Relaxed surfaces of Sc3Hf2N5 (I4/mmm)

Miller indices refer to the conventional cell with roughly a = 3.2 Å, c = 22.5 Å. A slab's termination, or an adsorbate's site, needn't be the most stable one. Unless it was free, the lattice is the bulk crystal's, which may come from another functional.

A (110) slab (10 Hf, 25 N and 15 Sc atoms), relaxed in r2SCAN+rVV10:
50
Lattice="4.4963 0 0 -2.2482 11.2111 0 0 0 23.9926" pbc="T T F"
N 2.248 0 7.486
N 0 2.244 7.517
N 2.248 4.439 7.492
N 0 6.772 7.492
N 2.248 8.967 7.517
Sc 0 0 7.555
Hf 2.248 2.257 7.612
Sc 0 4.51 7.56
Sc 2.248 6.701 7.56
Hf 0 8.954 7.612
N 0 0 9.727
N 2.248 2.252 9.721
N 0 4.464 9.717
N 2.248 6.747 9.717
N 0 8.96 9.721
Sc 2.248 0 9.775
Hf 0 2.246 9.774
Sc 2.248 4.528 9.772
Sc 0 6.683 9.772
Hf 2.248 8.965 9.774
Sc 0 0 11.996
N 2.248 0 11.996
Hf 2.248 2.244 11.996
N 0 2.257 11.996
Sc 0 4.522 11.996
N 2.248 4.467 11.996
N 0 6.745 11.996
Sc 2.248 6.689 11.996
Hf 0 8.967 11.996
N 2.248 8.954 11.996
Sc 2.248 0 14.218
Hf 0 2.246 14.218
Sc 2.248 4.528 14.22
Sc 0 6.683 14.22
Hf 2.248 8.965 14.218
N 0 0 14.265
N 2.248 2.252 14.272
N 0 4.464 14.275
N 2.248 6.747 14.275
N 0 8.96 14.272
Sc 0 0 16.437
Hf 2.248 2.257 16.38
Sc 0 4.51 16.433
Sc 2.248 6.701 16.433
Hf 0 8.954 16.38
N 2.248 0 16.506
N 0 2.244 16.476
N 2.248 4.439 16.501
N 0 6.772 16.501
N 2.248 8.967 16.476

A (001) slab (2 Hf, 5 N and 3 Sc atoms), relaxed in r2SCAN+rVV10:
10
Lattice="3.1794 0 0 0 3.1794 0 0 0 24.0375" pbc="T T F"
Sc 0 0 7.572
N 1.59 1.59 7.575
N 0 0 9.733
Hf 1.59 1.59 9.804
Sc 0 0 12.019
N 1.59 1.59 12.019
Hf 1.59 1.59 14.233
N 0 0 14.305
Sc 0 0 16.466
N 1.59 1.59 16.463

A (112) slab (10 Hf, 25 N and 15 Sc atoms), relaxed in r2SCAN+rVV10:
50
Lattice="4.4963 0 0 0 11.4343 0 0 0 25.594" pbc="T T F"
Sc 0 6.393 7.517
N 2.248 6.418 7.473
N 0 8.417 7.975
Hf 2.248 8.419 8.079
N 2.248 10.607 8.389
Sc 0 10.592 8.474
N 0 1.313 8.882
Hf 2.248 1.297 8.98
N 2.248 3.418 9.283
Sc 0 3.439 9.354
Sc 2.248 5.602 9.541
N 0 5.72 9.552
N 2.248 7.918 10.123
Hf 0 7.924 10.183
N 0 10.118 10.589
Sc 2.248 10.116 10.654
Hf 0 0.868 11.106
N 2.248 0.892 11.051
N 0 3.053 11.468
Sc 2.248 3.124 11.518
Sc 0 5.235 11.875
N 2.248 5.291 11.865
N 0 7.44 12.322
Hf 2.248 7.445 12.316
Sc 0 9.666 12.797
N 2.248 9.666 12.797
N 0 0.458 13.272
Hf 2.248 0.453 13.278
N 2.248 2.607 13.729
Sc 0 2.663 13.719
N 0 4.846 14.126
Sc 2.248 4.774 14.076
Hf 0 7.03 14.488
N 2.248 7.006 14.543
Sc 2.248 9.216 14.94
N 0 9.214 15.005
Hf 0 11.408 15.411
N 2.248 11.414 15.471
N 0 2.178 16.042
Sc 2.248 2.296 16.053
Sc 0 4.459 16.24
N 2.248 4.48 16.311
Hf 2.248 6.601 16.614
N 0 6.585 16.712
Sc 0 8.74 17.12
N 2.248 8.726 17.205
Hf 2.248 10.913 17.515
N 0 10.915 17.619
Sc 0 1.506 18.077
N 2.248 1.48 18.121

A (211) slab (16 Hf, 40 N and 24 Sc atoms), relaxed in r2SCAN+rVV10 with the first 30 atoms held:
80
Lattice="7.1093 0 0 2.1328 11.2336 0 0 0 26.2086" pbc="T T F"
Hf 0.711 2.56 11.048
N 0.711 0.315 11.19
Hf 2.844 9.304 11.332
N 2.844 7.097 11.472
Sc 2.844 4.87 11.614
N 2.844 2.608 11.757
Sc 2.844 0.36 11.9
N 4.977 9.346 12.042
Sc 4.977 7.084 12.186
N 4.977 4.856 12.327
Hf 4.977 2.65 12.467
N 4.977 0.405 12.609
Hf 7.109 9.394 12.751
N 7.109 7.187 12.891
Sc 7.109 4.96 13.033
N 7.109 2.698 13.176
Sc 7.109 0.45 13.319
N 2.133 9.436 13.461
Sc 2.133 7.174 13.605
N 2.133 4.946 13.746
Hf 2.133 2.74 13.886
N 2.133 0.495 14.028
Hf 4.266 9.484 14.17
N 4.266 7.277 14.31
Sc 4.266 5.05 14.452
N 4.266 2.788 14.595
Sc 4.266 0.54 14.738
N 6.398 9.526 14.88
Sc 6.398 7.264 15.024
N 6.398 5.036 15.165
N 4.446 2.09 7.636
Sc 4.496 0.051 7.698
N 6.558 9.043 7.876
Sc 6.594 6.805 7.999
N 6.552 4.618 8.124
Hf 6.362 2.521 8.245
N 6.445 0.087 8.354
Hf 8.536 9.112 8.639
N 1.435 6.916 8.652
Sc 1.427 4.686 8.864
N 1.383 2.417 8.96
Sc 1.341 0.201 9.121
N 3.523 9.167 9.24
Hf 3.52 2.496 9.418
Sc 3.476 6.892 9.427
N 3.493 4.692 9.527
N 3.535 0.206 9.677
Hf 5.612 9.196 9.78
N 5.67 6.992 9.942
Sc 5.637 4.801 10.137
N 5.692 2.538 10.265
Sc 5.673 0.278 10.511
N 7.818 9.255 10.602
Sc 7.803 6.988 10.818
N 7.819 4.768 10.902
Hf 6.415 2.815 15.259
N 6.404 0.581 15.441
Hf 8.568 9.575 15.528
N 1.42 7.363 15.724
Sc 1.448 5.124 15.853
N 1.427 2.854 16.061
Sc 1.495 0.613 16.222
N 3.554 9.616 16.355
Sc 3.609 7.367 16.513
Hf 3.638 2.887 16.748
N 3.565 5.153 16.706
N 3.62 0.673 16.83
Hf 5.768 9.658 16.914
N 5.734 7.475 17.104
Sc 5.77 5.202 17.228
N 5.745 2.958 17.398
Sc 5.684 0.718 17.489
Sc 7.782 7.458 17.748
N 7.83 9.718 17.662
Hf 0.671 2.875 18.039
N 7.813 5.224 17.989
N 0.571 0.742 18.254
Hf 2.678 9.739 18.299
N 2.658 7.597 18.525
Sc 2.635 5.443 18.644

A (211) slab (16 Hf, 40 N and 24 Sc atoms), relaxed in r2SCAN+rVV10 with the first 30 atoms held:
80
Lattice="7.1093 0 0 2.1328 11.2336 0 0 0 26.2095" pbc="T T F"
N 3.555 0.225 11.048
Hf 5.687 9.214 11.19
N 5.687 7.007 11.33
Sc 5.687 4.78 11.471
N 5.687 2.518 11.614
Sc 5.687 0.27 11.757
N 7.82 9.256 11.9
Sc 7.82 6.994 12.043
N 7.82 4.766 12.184
Hf 0.711 2.56 12.324
N 0.711 0.315 12.467
Hf 2.844 9.304 12.609
N 2.844 7.097 12.749
Sc 2.844 4.87 12.89
N 2.844 2.608 13.033
Sc 2.844 0.36 13.176
N 4.977 9.346 13.319
Sc 4.977 7.084 13.462
N 4.977 4.856 13.603
Hf 4.977 2.65 13.743
N 4.977 0.405 13.886
Hf 7.109 9.394 14.028
N 7.109 7.187 14.168
Sc 7.109 4.96 14.309
N 7.109 2.698 14.453
Sc 7.109 0.45 14.595
N 2.133 9.436 14.738
Sc 2.133 7.174 14.881
N 2.133 4.946 15.022
Hf 2.133 2.74 15.162
Sc 2.338 11.13 7.564
N 2.303 9 7.735
Sc 2.325 6.726 7.861
N 2.278 4.508 7.976
N 2.153 0.022 8.211
Hf 2.185 2.435 8.169
N 4.275 6.829 8.512
Hf 4.278 9.032 8.502
Sc 4.273 4.599 8.726
N 4.212 2.338 8.815
Sc 4.186 0.115 8.965
N 6.371 9.078 9.097
Sc 6.32 6.809 9.285
N 6.337 4.58 9.381
N 6.391 0.118 9.531
Hf 6.316 2.415 9.466
Hf 8.454 9.117 9.667
N 1.407 6.902 9.8
Sc 1.366 4.705 9.993
N 1.42 2.451 10.147
Sc 1.399 0.208 10.353
N 3.556 9.165 10.466
Sc 3.537 6.898 10.674
N 3.554 4.685 10.766
Hf 3.541 2.48 10.955
N 2.138 0.497 15.305
Hf 4.305 9.484 15.385
N 4.268 7.27 15.589
Sc 4.283 5.047 15.696
N 4.267 2.762 15.945
Sc 4.326 0.52 16.077
N 6.404 9.531 16.219
Sc 6.448 7.276 16.398
N 6.419 5.066 16.552
N 6.467 0.559 16.683
Hf 6.435 2.828 16.799
Hf 8.614 9.571 16.767
N 1.475 7.388 16.96
Sc 1.506 5.12 17.079
N 1.464 2.873 17.247
Sc 1.422 0.638 17.352
N 3.556 9.631 17.52
Sc 3.528 7.365 17.615
N 3.513 5.148 17.837
Hf 3.602 2.808 17.964
N 3.404 0.632 18.107
Hf 5.509 9.655 18.159
N 5.511 7.546 18.398
Sc 5.456 5.268 18.508
N 5.514 3.209 18.582

A (114) slab (20 Hf, 50 N and 30 Sc atoms), relaxed in r2SCAN+rVV10:
100
Lattice="4.4963 0 0 0 24.1583 0 0 0 25.433" pbc="T T F"
N 2.248 0.22 7.531
Sc 0 0.187 7.557
Sc 0 7.278 7.987
N 2.248 7.302 7.953
N 0 19.326 7.954
Sc 2.248 19.296 7.987
N 0 2.1 8.38
N 2.248 14.258 8.387
Hf 2.248 2.089 8.479
Hf 0 14.301 8.481
N 0 9.175 8.802
N 2.248 21.183 8.79
Hf 2.248 9.161 8.91
Hf 0 21.176 8.864
N 2.248 4.104 9.196
N 0 16.142 9.2
Sc 0 4.111 9.27
Sc 2.248 16.197 9.305
Sc 2.248 23.292 9.44
N 0 23.349 9.482
N 2.248 11.199 9.646
Sc 0 11.161 9.682
Sc 2.248 6.172 9.852
N 0 6.27 9.88
Sc 0 18.253 9.905
N 2.248 18.343 9.902
N 2.248 1.255 10.422
N 0 13.323 10.351
Hf 2.248 13.256 10.358
Hf 0 1.233 10.472
N 2.248 8.32 10.848
N 0 20.396 10.818
Hf 0 8.307 10.902
Hf 2.248 20.404 10.879
N 0 3.315 11.25
Sc 2.248 3.375 11.31
Sc 0 15.428 11.326
N 2.248 15.386 11.26
Sc 0 22.503 11.647
N 2.248 22.499 11.635
N 0 10.4 11.684
Sc 2.248 10.407 11.737
Sc 0 5.384 12.068
N 2.248 5.443 12.074
N 0 17.52 12.07
Sc 2.248 17.46 12.09
N 0 0.428 12.509
Hf 2.248 0.415 12.51
Hf 0 12.497 12.528
N 2.248 12.514 12.501
N 0 7.467 12.924
Hf 2.248 7.48 12.923
N 2.248 19.54 12.932
Hf 0 19.556 12.905
Sc 2.248 14.593 13.343
Sc 0 2.51 13.365
N 2.248 2.452 13.359
N 0 14.534 13.363
Sc 2.248 21.647 13.696
N 0 21.653 13.749
Sc 0 9.55 13.786
N 2.248 9.555 13.798
Sc 2.248 4.52 14.123
Sc 0 16.625 14.107
N 0 4.58 14.183
N 2.248 16.667 14.173
Hf 0 23.747 14.531
Hf 2.248 11.649 14.554
N 0 11.657 14.615
N 2.248 23.733 14.585
N 2.248 6.64 15.011
Hf 0 6.662 14.96
N 0 18.731 15.082
Hf 2.248 18.798 15.075
N 2.248 13.711 15.531
Sc 0 13.801 15.528
N 0 1.625 15.553
Sc 2.248 1.723 15.581
Sc 0 20.892 15.751
N 2.248 20.854 15.787
N 0 8.704 15.951
Sc 2.248 8.761 15.993
Sc 2.248 15.857 16.128
Sc 0 3.784 16.163
N 2.248 3.791 16.237
N 0 15.911 16.233
Hf 2.248 22.893 16.523
Hf 0 10.877 16.569
N 2.248 10.87 16.643
N 0 22.879 16.631
Hf 2.248 5.806 16.954
Hf 0 17.753 16.952
N 2.248 17.795 17.046
N 0 5.795 17.053
Sc 0 0.617 17.446
Sc 2.248 12.757 17.446
N 2.248 0.593 17.48
N 0 12.727 17.479
Sc 0 7.707 17.876
N 2.248 7.675 17.902
